Relaxed crystal structures

Fe2Ga5N7 (Imm2), relaxed in r2SCAN:
{"group": "Imm2", "cell": {"a": 3.17, "b": 22.38, "c": 4.505}, "sites": [["Ga", "2a", 0, 0, 0], ["Fe", "4d", 0, 0.1429, -0.0035], ["Ga", "4d", 0, 0.2855, -0.0008], ["Ga", "4d", 0, 0.4291, -0.0011], ["N", "4d", 0, 0.0709, 0.2503], ["N", "4d", 0, 0.2149, 0.2512], ["N", "4d", 0, 0.3574, 0.2488], ["N", "2b", 0, 0.5, 0.2507]]}

ZnGa6ON6 (P63), relaxed in r2SCAN:
{"group": "P6_3", "cell": {"a": 8.442, "c": 5.204}, "sites": [["Zn", "2b", "1/3", "2/3", -0.008], ["O", "2b", "1/3", "2/3", 0.4088], ["Ga", "6c", 0.6174, 0.5306, 0.0146], ["Ga", "6c", 0.0462, 0.8085, 0.009], ["N", "6c", 0.6172, 0.5315, 0.3832], ["N", "6c", 0.0465, 0.809, 0.3845]]}

ZnGa5HfN7 (Cm), relaxed in r2SCAN:
{"group": "Cm", "cell": {"a": 23.296, "b": 3.244, "c": 4.524, "beta": 101.37}, "sites": [["Hf", "2a", 0, 0, 0], ["Ga", "2a", 0.1456, 0, 0.1403], ["Ga", "2a", 0.2831, 0, 0.2847], ["Ga", "2a", 0.4218, 0, 0.4241], ["Zn", "2a", 0.5773, 0, 0.5676], ["Ga", "2a", 0.7136, 0, 0.715], ["Ga", "2a", 0.8523, 0, 0.8541], ["N", "2a", 0.0743, 0, 0.3023], ["N", "2a", 0.2152, 0, 0.4711], ["N", "2a", 0.3539, 0, 0.6102], ["N", "2a", 0.4947, 0, 0.7248], ["N", "2a", 0.6467, 0, 0.9044], ["N", "2a", 0.7846, 0, 0.0402], ["N", "2a", 0.9231, 0, 0.1796]]}

ZnGa5HfN7 (C222), relaxed in r2SCAN:
{"group": "C222", "cell": {"a": 4.539, "b": 32.417, "c": 4.539}, "sites": [["Ga", "2a", 0, 0, 0], ["Ga", "2c", 0.5, 0, 0.5], ["Ga", "4g", 0, 0.5687, 0], ["Ga", "4h", 0, 0.0687, 0.5], ["Hf", "4g", 0, 0.1422, 0], ["Zn", "4h", 0, 0.6422, 0.5], ["Ga", "4g", 0, 0.7156, 0], ["Ga", "4h", 0, 0.2156, 0.5], ["N", "8l", 0.25, 0.0343, 0.25], ["N", "8l", 0.2503, 0.1033, 0.7497], ["N", "8l", 0.2503, 0.1811, 0.2504], ["N", "4k", 0.25, 0.25, 0.75]]}

ZnGa5ZrN7 (P21), relaxed in r2SCAN:
{"group": "P2_1", "cell": {"a": 11.834, "b": 5.22, "c": 5.596, "beta": 103.85}, "sites": [["Zr", "2a", 0.0001, -0.005, 0.1844], ["Zn", "2a", 0.1572, -0.0005, 0.7451], ["Ga", "2a", 0.2955, -0.0052, 0.3113], ["Ga", "2a", 0.4305, -0.0052, 0.8834], ["Ga", "2a", 0.8407, 0.0001, 0.5901], ["Ga", "2a", 0.7053, -0.0006, 0.0215], ["Ga", "2a", 0.5686, -0.005, 0.4511], ["N", "2a", 0.0088, 0.3978, 0.1797], ["N", "2a", 0.1545, 0.3884, 0.7352], ["N", "2a", 0.293, 0.3706, 0.3076], ["N", "2a", 0.4305, 0.371, 0.8783], ["N", "2a", 0.8443, 0.3706, 0.5982], ["N", "2a", 0.7039, 0.3699, 0.0121], ["N", "2a", 0.5681, 0.3711, 0.4467]]}

ZnGa5TiN7 (P1), relaxed in r2SCAN:
{"group": "P1", "cell": {"a": 4.524, "b": 5.523, "c": 7.168, "alpha": 97.46, "beta": 90.03, "gamma": 114.18}, "sites": [["Ti", "1a", 0, 0, 0], ["Zn", "1a", 0.717, 0.4283, 0.143], ["Ga", "1a", 0.4246, 0.8534, 0.286], ["Ga", "1a", 0.141, 0.2862, 0.4289], ["Ga", "1a", 0.8569, 0.7116, 0.5655], ["Ga", "1a", 0.5739, 0.1416, 0.71], ["Ga", "1a", 0.2893, 0.5693, 0.8527], ["N", "1a", 0.3022, 0.1318, 0.214], ["N", "1a", 0.0449, 0.5727, 0.3625], ["N", "1a", 0.7488, -0.0021, 0.4978], ["N", "1a", 0.4684, 0.4269, 0.6408], ["N", "1a", 0.1771, 0.8565, 0.7851], ["N", "1a", 0.9025, 0.2779, 0.9185], ["N", "1a", 0.6056, 0.7265, 0.0655]]}

ZnGa5TiN7 (Cm), relaxed in r2SCAN:
{"group": "Cm", "cell": {"a": 22.878, "b": 3.2, "c": 4.515, "beta": 101.62}, "sites": [["Ti", "2a", 0, 0, 0], ["Ga", "2a", 0.1431, 0, 0.1317], ["Ga", "2a", 0.2835, 0, 0.2809], ["Ga", "2a", 0.4255, 0, 0.4275], ["Zn", "2a", 0.5725, 0, 0.5655], ["Ga", "2a", 0.7129, 0, 0.7095], ["Ga", "2a", 0.8547, 0, 0.8529], ["N", "2a", 0.0692, 0, 0.2888], ["N", "2a", 0.2137, 0, 0.4626], ["N", "2a", 0.3553, 0, 0.6054], ["N", "2a", 0.4956, 0, 0.7533], ["N", "2a", 0.6446, 0, 0.8945], ["N", "2a", 0.7853, 0, 0.0343], ["N", "2a", 0.9273, 0, 0.1788]]}

ZnGa5HfN7 (P1), relaxed in r2SCAN:
{"group": "P1", "cell": {"a": 5.62, "b": 5.567, "c": 5.613, "alpha": 99.4, "beta": 99.66, "gamma": 99.6}, "sites": [["Hf", "1a", 0, 0, 0], ["Zn", "1a", 0.1451, 0.5763, 0.2936], ["Ga", "1a", 0.5735, 0.2934, 0.1471], ["Ga", "1a", 0.7053, 0.8515, 0.4277], ["Ga", "1a", 0.2968, 0.1447, 0.5741], ["Ga", "1a", 0.8532, 0.4284, 0.7026], ["Ga", "1a", 0.4252, 0.7077, 0.8515], ["N", "1a", 0.2624, 0.2455, 0.2571], ["N", "1a", 0.4028, 0.8309, 0.548], ["N", "1a", 0.8113, 0.5369, 0.3923], ["N", "1a", 0.9663, 0.1105, 0.664], ["N", "1a", 0.5402, 0.3933, 0.8249], ["N", "1a", 0.1066, 0.6681, 0.9476], ["N", "1a", 0.6665, 0.9612, 0.1103]]}

HfZnGa5P7 (C222), relaxed in r2SCAN:
{"group": "C222", "cell": {"a": 5.484, "b": 39.061, "c": 5.485}, "sites": [["Ga", "2a", 0, 0, 0], ["Ga", "2c", 0.5, 0, 0.5], ["Ga", "4g", 0, 0.5695, 0], ["Ga", "4h", 0, 0.0695, 0.5], ["Hf", "4g", 0, 0.1424, 0], ["Zn", "4h", 0, 0.6423, 0.5], ["Ga", "4g", 0, 0.7151, 0], ["Ga", "4h", 0, 0.2153, 0.5], ["P", "8l", 0.2497, 0.0347, 0.2497], ["P", "8l", 0.2589, 0.1044, 0.7411], ["P", "8l", 0.2588, 0.1803, 0.2593], ["P", "4k", 0.25, 0.25, 0.751]]}
